Relaxed structures from a DFT study of interstitial Al at the Lomer edge dislocation in Si (Fd-3m)

They can include metastable forms and reference structures, such as a clean host or a free molecule. Learned potentials proposed many of the starting structures, and made any amorphous part.

The defect in the dipole's cell (AlSi560, net moment 1 μB), relaxed in r2SCAN:
561
Lattice="19.118 -19.3038 -1.9265 19.1181 19.3038 1.9234 0 0 15.3992" pbc="T T T"
Si 19.214 -17.244 -0.005
Si 21.227 -15.859 -0.005
Si 17.402 -15.839 -0.007
Si 15.889 -11.691 -0.004
Si 19.63 -11.738 -0.004
Si 23.473 -11.721 -0.005
Si 12.124 -11.569 -0.005
Si 25.452 -10.353 -0.004
Si 14.046 -10.303 -0.004
Si 17.778 -10.326 -0.003
Si 21.55 -10.34 -0.004
Si 8.28 -6.478 -0.004
Si 12.114 -6.478 -0.004
Si 15.819 -6.316 -0.004
Si 19.517 -6.196 -0.004
Si 23.386 -6.156 -0.001
Si 31.33 -6.055 -0.024
Si 27.369 -5.993 0.016
Si 10.197 -5.24 -0.004
Si 6.502 -5.025 -0.004
Si 13.894 -5.026 -0.003
Si 17.564 -4.815 -0.002
Si 21.373 -4.798 0.002
Si 25.273 -4.719 0.007
Si 33.398 -4.749 -0.013
Si 29.397 -4.587 -0.035
Si 9.005 -1.243 -0.004
Si 11.383 -1.245 -0.003
Si 5.428 -0.761 -0.004
Si 14.957 -0.761 -0.003
Si 1.569 -0.705 -0.005
Si 18.813 -0.7 -0.003
Si 22.669 -0.655 -0.004
Si 35.949 -0.664 -0.011
Si 32.027 -0.56 -0.011
Si 26.513 -0.452 -0.03
Si 18.88 -18.586 1.923
Si 17.585 -14.486 1.92
Si 21.402 -14.489 1.921
Si 19.535 -13.104 1.921
Si 23.401 -13.124 1.921
Si 15.82 -13.007 1.92
Si 10.197 -9.02 1.921
Si 14.047 -9.018 1.921
Si 17.778 -8.989 1.922
Si 21.548 -8.949 1.921
Si 25.452 -8.917 1.92
Si 29.325 -8.914 1.92
Si 8.268 -7.752 1.922
Si 12.126 -7.752 1.921
Si 15.889 -7.628 1.922
Si 19.619 -7.562 1.923
Si 23.465 -7.56 1.922
Si 27.387 -7.47 1.916
Si 10.196 -3.995 1.922
Si 6.601 -3.727 1.922
Si 13.79 -3.727 1.922
Si 17.343 -3.461 1.923
Si 21.115 -3.432 1.927
Si 24.947 -3.355 1.936
Si 33.714 -3.384 1.916
Si 29.937 -3.33 1.912
Si 8.514 -2.477 1.921
Si 11.877 -2.477 1.923
Si 5.019 -2.095 1.923
Si 15.37 -2.093 1.923
Si 19.13 -2.041 1.927
Si 22.925 -2.014 1.928
Si 31.899 -1.962 1.909
Si 35.719 -2.025 1.919
Si 7.944 1.903 1.922
Si 12.436 1.903 1.923
Si 3.951 2.029 1.922
Si 16.427 2.032 1.924
Si 20.275 2.068 1.923
Si 34.539 2.101 1.914
Si 24.03 2.151 1.92
Si 27.606 2.466 1.912
Si 30.984 2.453 1.908
Si 10.19 3.123 1.923
Si 6.051 3.353 1.922
Si 14.328 3.353 1.923
Si 18.266 3.448 1.924
Si 22.064 3.5 1.923
Si 25.683 3.717 1.926
Si 32.915 3.698 1.919
Si 29.301 3.976 1.922
Si 8.261 7.499 1.923
Si 12.132 7.494 1.922
Si 16.039 7.573 1.923
Si 19.872 7.575 1.923
Si 23.615 7.62 1.923
Si 27.381 7.737 1.921
Si 10.199 8.941 1.922
Si 14.066 8.936 1.92
Si 17.955 8.965 1.922
Si 21.727 8.983 1.922
Si 25.461 9.004 1.921
Si 29.313 9.002 1.92
Si 23.696 12.988 1.92
Si 16.153 13.124 1.913
Si 20.004 13.103 1.919
Si 18.15 14.496 1.919
Si 21.952 14.487 1.921
Si 26.471 -1.63 1.981
Al 28.621 -1.705 3.117
Si 19.215 -17.243 3.848
Si 21.227 -15.858 3.847
Si 17.402 -15.839 3.846
Si 15.889 -11.691 3.845
Si 19.629 -11.738 3.846
Si 23.473 -11.721 3.845
Si 12.125 -11.569 3.845
Si 25.452 -10.353 3.845
Si 14.047 -10.303 3.846
Si 17.778 -10.326 3.846
Si 21.55 -10.34 3.846
Si 8.282 -6.478 3.848
Si 12.115 -6.478 3.848
Si 15.819 -6.317 3.849
Si 27.386 -6.006 3.819
Si 10.198 -5.24 3.848
Si 6.503 -5.026 3.848
Si 13.894 -5.026 3.848
Si 17.564 -4.815 3.848
Si 21.374 -4.8 3.849
Si 33.407 -4.752 3.85
Si 25.275 -4.734 3.844
Si 9.003 -1.244 3.847
Si 11.381 -1.245 3.848
Si 5.428 -0.76 3.849
Si 14.951 -0.76 3.849
Si 1.57 -0.705 3.85
Si 35.951 -0.664 3.847
Si 32.039 -0.562 3.83
Si 7.555 0.552 3.848
Si 12.825 0.553 3.849
Si 3.623 0.676 3.849
Si 34.142 0.772 3.842
Si 28.084 1.181 3.813
Si 30.505 1.18 3.813
Si 10.192 4.584 3.848
Si 14.209 4.75 3.849
Si 6.175 4.752 3.847
Si 33.01 5.004 3.842
Si 29.309 5.226 3.842
Si 12.152 6.048 3.848
Si 8.234 6.05 3.848
Si 16.103 6.174 3.85
Si 23.675 6.31 3.849
Si 27.388 6.462 3.847
Si 31.231 6.459 3.844
Si 17.968 10.35 3.849
Si 21.734 10.318 3.848
Si 25.464 10.288 3.847
Si 14.077 10.367 3.846
Si 16.057 11.736 3.848
Si 19.894 11.741 3.847
Si 23.624 11.678 3.846
Si 12.159 11.816 3.844
Si 22.169 15.84 3.847
Si 18.402 15.855 3.847
Si 20.377 17.253 3.846
Si 19.517 -6.197 3.85
Si 23.387 -6.164 3.851
Si 31.368 -6.103 3.883
Si 29.459 -4.66 3.85
Si 18.798 -0.698 3.855
Si 22.636 -0.649 3.857
Si 26.321 -0.372 3.921
Si 16.749 0.68 3.852
Si 20.599 0.727 3.853
Si 24.309 0.932 3.931
Si 18.098 4.816 3.851
Si 21.898 4.845 3.855
Si 25.601 5.017 3.85
Si 19.955 6.216 3.851
Si 29.328 -3.044 5.67
Si 26.97 -1.851 5.741
Si 29.301 3.956 5.749
Si 18.864 -18.589 5.771
Si 17.585 -14.485 5.771
Si 21.402 -14.488 5.771
Si 19.535 -13.104 5.771
Si 23.401 -13.123 5.771
Si 15.818 -13.009 5.767
Si 10.197 -9.022 5.772
Si 14.047 -9.02 5.772
Si 17.776 -8.992 5.773
Si 21.547 -8.952 5.773
Si 25.457 -8.912 5.765
Si 29.323 -8.913 5.77
Si 8.269 -7.753 5.773
Si 12.126 -7.753 5.772
Si 15.888 -7.63 5.773
Si 19.618 -7.565 5.774
Si 23.463 -7.564 5.773
Si 27.389 -7.453 5.757
Si 10.194 -3.993 5.772
Si 6.589 -3.724 5.773
Si 13.799 -3.725 5.773
Si 17.37 -3.459 5.773
Si 21.186 -3.431 5.774
Si 25.117 -3.335 5.763
Si 33.498 -3.344 5.768
Si 8.507 -2.477 5.772
Si 11.88 -2.477 5.773
Si 4.999 -2.095 5.773
Si 15.386 -2.094 5.773
Si 19.171 -2.045 5.775
Si 23.016 -2.005 5.771
Si 35.598 -2.017 5.769
Si 31.608 -1.888 5.755
Si 7.944 1.903 5.773
Si 12.435 1.903 5.775
Si 3.95 2.029 5.774
Si 16.425 2.032 5.778
Si 20.272 2.07 5.782
Si 34.54 2.099 5.769
Si 27.609 2.438 5.759
Si 30.985 2.432 5.755
Si 10.19 3.122 5.774
Si 6.051 3.353 5.773
Si 14.326 3.353 5.776
Si 18.264 3.448 5.778
Si 22.035 3.534 5.811
Si 25.689 3.707 5.77
Si 32.911 3.691 5.759
Si 8.261 7.498 5.772
Si 12.133 7.493 5.774
Si 16.039 7.573 5.776
Si 19.873 7.575 5.778
Si 23.615 7.621 5.774
Si 27.383 7.738 5.771
Si 10.199 8.94 5.773
Si 14.066 8.936 5.776
Si 17.956 8.965 5.776
Si 21.727 8.984 5.774
Si 25.461 9.004 5.772
Si 29.314 9.003 5.769
Si 23.698 12.987 5.773
Si 16.159 13.122 5.783
Si 20.007 13.102 5.776
Si 18.154 14.495 5.774
Si 21.954 14.487 5.773
Si 23.987 2.196 5.855
Si 19.21 -17.245 7.695
Si 21.225 -15.859 7.695
Si 17.398 -15.842 7.695
Si 15.886 -11.697 7.695
Si 19.629 -11.738 7.696
Si 23.474 -11.718 7.694
Si 12.123 -11.578 7.692
Si 14.044 -10.309 7.694
Si 17.775 -10.33 7.697
Si 21.549 -10.34 7.697
Si 25.454 -10.348 7.693
Si 8.278 -6.476 7.697
Si 12.114 -6.477 7.697
Si 15.82 -6.316 7.698
Si 19.52 -6.195 7.697
Si 23.387 -6.157 7.695
Si 27.35 -6.011 7.683
Si 31.279 -6.02 7.685
Si 10.196 -5.239 7.697
Si 6.497 -5.025 7.698
Si 13.894 -5.027 7.698
Si 17.567 -4.817 7.698
Si 21.38 -4.802 7.698
Si 25.277 -4.727 7.693
Si 33.35 -4.738 7.693
Si 29.306 -4.538 7.653
Si 9.004 -1.243 7.697
Si 11.384 -1.244 7.698
Si 5.42 -0.762 7.698
Si 14.964 -0.761 7.699
Si 1.555 -0.706 7.698
Si 18.828 -0.703 7.701
Si 22.696 -0.66 7.702
Si 35.921 -0.666 7.695
Si 26.621 -0.529 7.699
Si 31.979 -0.549 7.69
Si 7.552 0.551 7.698
Si 12.832 0.551 7.698
Si 3.615 0.674 7.698
Si 16.767 0.676 7.7
Si 20.635 0.719 7.7
Si 24.484 0.794 7.714
Si 34.112 0.766 7.693
Si 28.113 1.228 7.695
Si 30.497 1.22 7.694
Si 10.191 4.584 7.699
Si 14.209 4.75 7.701
Si 6.174 4.752 7.698
Si 18.098 4.817 7.704
Si 21.887 4.861 7.732
Si 25.611 5.014 7.694
Si 33.009 4.999 7.686
Si 29.308 5.207 7.682
Si 12.152 6.048 7.7
Si 8.233 6.051 7.698
Si 16.102 6.174 7.703
Si 19.947 6.227 7.715
Si 23.68 6.306 7.697
Si 31.227 6.45 7.687
Si 27.396 6.459 7.693
Si 14.09 10.347 7.717
Si 17.971 10.348 7.705
Si 21.737 10.316 7.701
Si 25.466 10.286 7.698
Si 16.06 11.728 7.707
Si 19.897 11.738 7.701
Si 23.626 11.676 7.699
Si 12.178 11.785 7.725
Si 22.135 15.844 7.697
Si 18.317 15.868 7.698
Si 20.329 17.254 7.697
Si 18.864 -18.589 9.619
Si 17.586 -14.486 9.619
Si 21.404 -14.486 9.619
Si 19.535 -13.104 9.62
Si 23.403 -13.121 9.62
Si 15.82 -13.008 9.623
Si 10.197 -9.021 9.621
Si 14.045 -9.022 9.619
Si 17.777 -8.991 9.621
Si 21.549 -8.948 9.621
Si 25.451 -8.914 9.619
Si 29.313 -8.905 9.619
Si 8.268 -7.752 9.622
Si 12.125 -7.753 9.621
Si 15.887 -7.631 9.621
Si 19.618 -7.563 9.622
Si 23.464 -7.557 9.622
Si 27.377 -7.458 9.616
Si 10.194 -3.993 9.621
Si 6.588 -3.723 9.622
Si 13.802 -3.725 9.622
Si 17.378 -3.459 9.622
Si 21.201 -3.432 9.624
Si 25.149 -3.335 9.622
Si 33.475 -3.341 9.618
Si 29.311 -3.097 9.601
Si 8.507 -2.476 9.621
Si 11.882 -2.478 9.622
Si 4.995 -2.096 9.622
Si 15.392 -2.096 9.622
Si 19.184 -2.049 9.624
Si 23.04 -2.015 9.624
Si 35.583 -2.02 9.618
Si 27.04 -1.887 9.621
Si 31.577 -1.897 9.613
Si 7.943 1.903 9.622
Si 12.441 1.901 9.623
Si 3.947 2.028 9.622
Si 16.436 2.029 9.625
Si 20.292 2.061 9.625
Si 24.077 2.114 9.638
Si 34.531 2.097 9.617
Si 27.615 2.467 9.619
Si 30.998 2.46 9.618
Si 10.191 3.121 9.623
Si 6.05 3.353 9.622
Si 14.333 3.351 9.625
Si 18.279 3.442 9.624
Si 22.093 3.477 9.633
Si 25.695 3.717 9.622
Si 32.92 3.706 9.617
Si 29.309 3.976 9.617
Si 8.259 7.499 9.623
Si 12.13 7.495 9.625
Si 16.043 7.568 9.633
Si 19.867 7.585 9.634
Si 23.621 7.619 9.623
Si 27.388 7.732 9.621
Si 10.195 8.943 9.623
Si 14.07 8.926 9.638
Si 17.951 8.969 9.632
Si 21.731 8.981 9.625
Si 25.467 9.001 9.622
Si 29.316 9 9.62
Si 23.689 12.991 9.622
Si 16.124 13.14 9.623
Si 19.989 13.109 9.623
Si 18.127 14.499 9.622
Si 21.94 14.488 9.622
Si 19.216 -17.243 11.542
Si 21.229 -15.858 11.543
Si 17.402 -15.841 11.542
Si 15.889 -11.692 11.546
Si 19.63 -11.737 11.545
Si 23.475 -11.718 11.546
Si 12.124 -11.571 11.546
Si 14.046 -10.305 11.545
Si 17.777 -10.327 11.546
Si 21.551 -10.339 11.546
Si 25.453 -10.347 11.548
Si 8.278 -6.477 11.546
Si 12.114 -6.477 11.546
Si 15.82 -6.316 11.546
Si 19.521 -6.195 11.547
Si 23.389 -6.157 11.549
Si 27.351 -6.013 11.546
Si 31.282 -6.022 11.547
Si 10.196 -5.24 11.546
Si 6.497 -5.025 11.546
Si 13.895 -5.027 11.546
Si 17.568 -4.817 11.547
Si 21.382 -4.802 11.549
Si 33.35 -4.736 11.544
Si 29.315 -4.55 11.54
Si 9.004 -1.243 11.546
Si 11.384 -1.244 11.547
Si 5.42 -0.762 11.546
Si 14.966 -0.762 11.547
Si 1.554 -0.706 11.546
Si 18.832 -0.705 11.549
Si 22.702 -0.662 11.549
Si 35.92 -0.665 11.541
Si 31.975 -0.549 11.538
Si 7.552 0.551 11.546
Si 12.834 0.55 11.547
Si 3.615 0.674 11.547
Si 16.77 0.674 11.548
Si 20.64 0.717 11.549
Si 34.109 0.764 11.541
Si 28.114 1.234 11.545
Si 30.499 1.226 11.544
Si 10.192 4.584 11.548
Si 14.21 4.749 11.549
Si 6.175 4.753 11.547
Si 18.106 4.809 11.55
Si 21.904 4.841 11.545
Si 25.608 5.016 11.549
Si 33.012 5.002 11.548
Si 29.315 5.216 11.547
Si 12.151 6.048 11.549
Si 8.233 6.051 11.548
Si 19.96 6.211 11.547
Si 23.681 6.306 11.547
Si 27.396 6.458 11.548
Si 31.232 6.456 11.544
Si 21.732 10.319 11.547
Si 25.464 10.287 11.545
Si 14.06 10.381 11.547
Si 16.042 11.743 11.549
Si 19.888 11.742 11.547
Si 23.622 11.677 11.546
Si 12.133 11.842 11.544
Si 22.129 15.845 11.546
Si 18.306 15.869 11.547
Si 20.321 17.253 11.546
Si 25.28 -4.728 11.551
Si 26.642 -0.541 11.556
Si 24.503 0.778 11.556
Si 16.111 6.164 11.551
Si 17.957 10.358 11.552
Si 18.879 -18.586 13.466
Si 17.586 -14.485 13.468
Si 21.403 -14.488 13.469
Si 19.535 -13.104 13.469
Si 23.401 -13.124 13.469
Si 15.821 -13.006 13.471
Si 10.196 -9.021 13.471
Si 14.047 -9.019 13.47
Si 17.777 -8.99 13.471
Si 21.548 -8.949 13.471
Si 25.456 -8.909 13.476
Si 29.32 -8.907 13.473
Si 8.268 -7.752 13.471
Si 12.125 -7.753 13.47
Si 15.888 -7.629 13.471
Si 19.618 -7.563 13.471
Si 23.464 -7.558 13.474
Si 27.386 -7.448 13.482
Si 10.195 -3.993 13.471
Si 6.59 -3.724 13.471
Si 13.801 -3.725 13.471
Si 17.375 -3.459 13.472
Si 21.195 -3.431 13.474
Si 25.141 -3.331 13.477
Si 33.493 -3.342 13.468
Si 29.323 -3.086 13.475
Si 8.508 -2.476 13.47
Si 11.882 -2.478 13.471
Si 4.999 -2.095 13.471
Si 15.39 -2.095 13.472
Si 19.179 -2.047 13.474
Si 23.031 -2.011 13.475
Si 35.595 -2.018 13.466
Si 27.024 -1.875 13.502
Si 31.596 -1.897 13.465
Si 7.944 1.903 13.471
Si 12.438 1.902 13.472
Si 3.951 2.029 13.471
Si 16.432 2.029 13.472
Si 20.285 2.062 13.473
Si 24.044 2.14 13.454
Si 34.539 2.097 13.464
Si 30.995 2.439 13.483
Si 27.616 2.465 13.472
Si 10.191 3.121 13.472
Si 6.052 3.353 13.471
Si 14.331 3.351 13.473
Si 18.275 3.441 13.474
Si 22.075 3.494 13.465
Si 25.692 3.713 13.473
Si 32.916 3.696 13.475
Si 29.314 3.969 13.475
Si 8.259 7.502 13.472
Si 12.129 7.498 13.472
Si 16.039 7.572 13.468
Si 19.873 7.574 13.471
Si 23.616 7.62 13.471
Si 27.383 7.736 13.47
Si 10.195 8.948 13.472
Si 14.065 8.936 13.465
Si 17.955 8.962 13.47
Si 21.728 8.982 13.47
Si 25.462 9.003 13.47
Si 29.314 9.002 13.469
Si 23.69 12.99 13.47
Si 16.122 13.141 13.472
Si 19.989 13.109 13.471
Si 18.126 14.498 13.471
Si 21.94 14.487 13.471
Si 7.555 0.552 15.396
Si 12.829 0.552 15.397
Si 3.623 0.675 15.396
Si 16.758 0.678 15.397
Si 20.62 0.721 15.399
Si 24.431 0.831 15.372
Si 34.135 0.765 15.388
Si 28.1 1.224 15.398
Si 30.496 1.185 15.406
Si 10.192 4.585 15.396
Si 14.209 4.75 15.397
Si 6.175 4.753 15.396
Si 18.099 4.816 15.396
Si 21.9 4.842 15.394
Si 25.603 5.016 15.397
Si 33.011 5.005 15.395
Si 29.308 5.222 15.395
Si 12.152 6.048 15.396
Si 8.234 6.051 15.396
Si 16.103 6.174 15.396
Si 19.956 6.214 15.396
Si 23.676 6.308 15.397
Si 27.39 6.462 15.395
Si 31.23 6.457 15.395
Si 17.969 10.348 15.393
Si 21.735 10.316 15.395
Si 25.464 10.287 15.394
Si 14.078 10.362 15.387
Si 16.057 11.73 15.389
Si 19.895 11.738 15.394
Si 23.624 11.676 15.394
Si 12.163 11.81 15.385
Si 22.134 15.844 15.395
Si 18.315 15.868 15.395
Si 20.328 17.254 15.394
